Relaxed crystal structures

Y4Ti3RuSi4 (P-42m), relaxed in r2SCAN:
{"group": "P-42m", "cell": {"a": 5.601, "c": 7.606}, "sites": [["Ru", "1a", 0, 0, 0], ["Ti", "1d", 0.5, 0.5, 0], ["Ti", "2e", 0.5, 0, 0], ["Si", "4n", 0.2459, 0.2459, 0.2281], ["Y", "4n", 0.2478, 0.2478, 0.6482]]}

Y4Ti3WSi4 (P-42m), relaxed in r2SCAN:
{"group": "P-42m", "cell": {"a": 5.626, "c": 7.679}, "sites": [["W", "1a", 0, 0, 0], ["Ti", "1d", 0.5, 0.5, 0], ["Ti", "2e", 0.5, 0, 0], ["Si", "4n", 0.2463, 0.2463, 0.2311], ["Y", "4n", 0.2492, 0.2492, 0.6514]]}

YZrTi2Si2 (P4/nmm), relaxed in r2SCAN:
{"group": "P4/nmm", "origin": 2, "cell": {"a": 3.909, "c": 15.03}, "sites": [["Y", "2c", 0.25, 0.25, 0.0767], ["Zr", "2c", 0.25, 0.25, 0.5708], ["Ti", "4f", 0.75, 0.25, 0.2595], ["Si", "2c", 0.25, 0.25, 0.8625], ["Si", "2c", 0.25, 0.25, 0.3832]]}

Y4Ti3WSi4 (P-42m), no spin, relaxed in r2SCAN:
{"group": "P-42m", "cell": {"a": 5.661, "c": 7.572}, "sites": [["W", "1a", 0, 0, 0], ["Ti", "1d", 0.5, 0.5, 0], ["Ti", "2e", 0.5, 0, 0], ["Si", "4n", 0.2466, 0.2466, 0.2338], ["Y", "4n", 0.2493, 0.2493, 0.6555]]}
